Relaxed structures from a DFT study of the reaction PH3(g) → PH2* + H* (dissociative adsorption) at the two atoms of one dimer (bare As and bare As) on clean GaAs(001)-c(4×4)β

They can include metastable forms and reference structures, such as a clean host or a free molecule. Learned potentials proposed many of the starting structures, and made any amorphous part.

A slab (As38Ga24H15P), relaxed in r2SCAN+rVV10 with the first 28 atoms held:
78
Lattice="11.2954 0 0 0 11.2954 0 0 0 27.5" pbc="T T F"
H 0.589 0.589 6
H 6.237 0.589 6
H 2.235 2.235 6
H 7.882 2.235 6
H 5.058 5.058 6
H 10.706 5.058 6
H 0.589 6.237 6
H 6.237 6.237 6
H 2.235 7.882 6
H 7.882 7.882 6
H 5.058 10.706 6
H 10.706 10.706 6
As 1.412 1.412 6.994
As 7.06 1.412 6.994
As 4.236 4.236 6.994
As 9.883 4.236 6.994
As 1.412 7.06 6.994
As 7.06 7.06 6.994
As 4.236 9.883 6.994
As 9.883 9.883 6.994
Ga 2.824 0 8.406
Ga 8.472 0 8.406
Ga 0 2.824 8.406
Ga 5.648 2.824 8.406
Ga 2.824 5.648 8.406
Ga 8.472 5.648 8.406
Ga 0 8.472 8.406
Ga 5.648 8.472 8.406
As 9.879 1.428 9.82
As 4.218 1.474 9.819
As 1.473 4.22 9.819
As 7.09 4.202 9.815
As 4.202 7.09 9.815
As 9.893 7.109 9.817
As 1.427 9.88 9.82
As 7.111 9.892 9.815
Ga 5.687 0.061 11.177
Ga 5.61 5.609 11.179
Ga 0.059 5.683 11.183
Ga 8.622 8.622 11.247
Ga 0.044 0.045 11.251
Ga 2.892 2.895 11.311
Ga 8.547 2.874 11.253
Ga 2.871 8.546 11.251
As 7.106 7.102 12.394
As 10.018 4.235 12.6
As 4.241 10.016 12.589
As 1.458 1.46 12.661
As 7.102 1.455 12.652
As 1.452 7.104 12.654
As 4.268 4.27 12.803
As 9.983 9.982 12.804
Ga 8.518 5.711 13.747
Ga 5.708 8.512 13.74
Ga 2.872 0.075 14.118
Ga 0.073 2.861 14.136
Ga 8.616 0.258 14.171
Ga 5.604 2.67 14.172
Ga 2.664 5.602 14.172
Ga 0.253 8.614 14.177
As 7.173 4.404 15.274
As 9.809 7.056 15.287
As 4.401 7.176 15.276
As 7.054 9.806 15.279
As 4.196 1.385 15.718
As 10.016 1.552 15.716
As 1.383 4.199 15.726
As 1.563 10.028 15.693
As 6.19 6.195 16.718
As 8.009 8.01 16.732
As 8.91 3.489 16.796
As 10.741 5.321 16.799
As 3.482 8.914 16.792
As 5.314 10.741 16.786
H 10.257 10.414 18.205
P 10.868 9.17 18.506
H 0.705 9.768 19.119
H 10.163 9.008 19.73

A slab (As38Ga24H15P), relaxed in r2SCAN+rVV10 with the first 28 atoms held:
78
Lattice="11.2954 0 0 0 11.2954 0 0 0 27.5" pbc="T T F"
H 0.589 0.589 6
H 6.237 0.589 6
H 2.235 2.235 6
H 7.882 2.235 6
H 5.058 5.058 6
H 10.706 5.058 6
H 0.589 6.237 6
H 6.237 6.237 6
H 2.235 7.882 6
H 7.882 7.882 6
H 5.058 10.706 6
H 10.706 10.706 6
As 1.412 1.412 6.994
As 7.06 1.412 6.994
As 4.236 4.236 6.994
As 9.883 4.236 6.994
As 1.412 7.06 6.994
As 7.06 7.06 6.994
As 4.236 9.883 6.994
As 9.883 9.883 6.994
Ga 2.824 0 8.406
Ga 8.472 0 8.406
Ga 0 2.824 8.406
Ga 5.648 2.824 8.406
Ga 2.824 5.648 8.406
Ga 8.472 5.648 8.406
Ga 0 8.472 8.406
Ga 5.648 8.472 8.406
As 9.879 1.428 9.821
As 4.219 1.475 9.816
As 1.472 4.22 9.822
As 7.091 4.201 9.813
As 4.203 7.09 9.816
As 9.893 7.109 9.815
As 1.427 9.879 9.817
As 7.109 9.893 9.819
Ga 0.045 0.042 11.248
Ga 5.684 0.065 11.179
Ga 5.613 5.61 11.178
Ga 0.055 5.684 11.183
Ga 2.872 8.548 11.25
Ga 8.623 8.619 11.248
Ga 2.896 2.893 11.31
Ga 8.546 2.876 11.254
As 7.109 7.099 12.399
As 10.01 4.241 12.604
As 4.234 10.022 12.59
As 1.461 1.456 12.657
As 7.103 1.458 12.654
As 1.451 7.104 12.65
As 4.274 4.268 12.802
As 9.985 9.98 12.802
Ga 5.707 8.52 13.73
Ga 8.51 5.708 13.767
Ga 2.861 0.072 14.131
Ga 0.074 2.86 14.122
Ga 8.618 0.256 14.166
Ga 5.606 2.673 14.179
Ga 2.671 5.605 14.162
Ga 0.258 8.614 14.176
As 7.175 4.411 15.319
As 9.806 7.058 15.305
As 4.407 7.177 15.261
As 7.061 9.803 15.271
As 4.2 1.383 15.723
As 10.029 1.548 15.7
As 1.39 4.195 15.706
As 1.558 10.017 15.715
As 6.18 6.222 16.737
As 8.938 3.471 16.805
As 10.765 5.311 16.797
As 8.01 8.032 16.752
As 3.495 8.906 16.786
As 5.326 10.738 16.781
P 8.193 5.483 19.463
H 7.241 4.521 19.88
H 9.258 4.92 20.21
H 7.835 6.428 20.462

A slab (As38Ga24H15P), relaxed in r2SCAN+rVV10 with the first 28 atoms held:
78
Lattice="11.2954 0 0 0 11.2954 0 0 0 27.5" pbc="T T F"
H 0.589 0.589 6
H 6.237 0.589 6
H 2.235 2.235 6
H 7.882 2.235 6
H 5.058 5.058 6
H 10.706 5.058 6
H 0.589 6.237 6
H 6.237 6.237 6
H 2.235 7.882 6
H 7.882 7.882 6
H 5.058 10.706 6
H 10.706 10.706 6
As 1.412 1.412 6.994
As 7.06 1.412 6.994
As 4.236 4.236 6.994
As 9.883 4.236 6.994
As 1.412 7.06 6.994
As 7.06 7.06 6.994
As 4.236 9.883 6.994
As 9.883 9.883 6.994
Ga 2.824 0 8.406
Ga 8.472 0 8.406
Ga 0 2.824 8.406
Ga 5.648 2.824 8.406
Ga 2.824 5.648 8.406
Ga 8.472 5.648 8.406
Ga 0 8.472 8.406
Ga 5.648 8.472 8.406
As 9.879 1.427 9.819
As 4.219 1.473 9.82
As 1.474 4.218 9.819
As 7.09 4.202 9.815
As 4.201 7.091 9.813
As 9.893 7.109 9.817
As 1.428 9.88 9.82
As 7.109 9.894 9.816
Ga 5.683 0.06 11.183
Ga 5.609 5.611 11.177
Ga 0.061 5.682 11.181
Ga 8.622 8.624 11.247
Ga 0.044 0.045 11.25
Ga 2.892 2.893 11.312
Ga 8.547 2.872 11.251
Ga 2.875 8.547 11.252
As 7.102 7.106 12.393
As 10.019 4.233 12.595
As 4.238 10.016 12.6
As 1.456 1.459 12.662
As 7.103 1.455 12.653
As 1.457 7.103 12.651
As 4.269 4.271 12.801
As 9.982 9.985 12.803
Ga 8.515 5.707 13.735
Ga 5.711 8.515 13.749
Ga 2.86 0.072 14.13
Ga 0.071 2.862 14.134
Ga 8.617 0.262 14.175
Ga 5.603 2.671 14.169
Ga 2.67 5.603 14.173
Ga 0.259 8.617 14.167
As 7.176 4.411 15.276
As 9.807 7.057 15.269
As 4.411 7.175 15.287
As 7.059 9.807 15.289
As 4.195 1.389 15.717
As 10.017 1.557 15.718
As 1.385 4.199 15.722
As 1.55 10.02 15.711
As 6.207 6.198 16.73
As 8.03 8.014 16.738
As 8.911 3.495 16.795
As 10.743 5.325 16.784
As 3.482 8.917 16.794
As 5.313 10.752 16.79
H 5.33 8.213 19.138
H 6.946 9.451 19.46
H 6.903 7.573 20.305
P 6.045 8.704 20.264
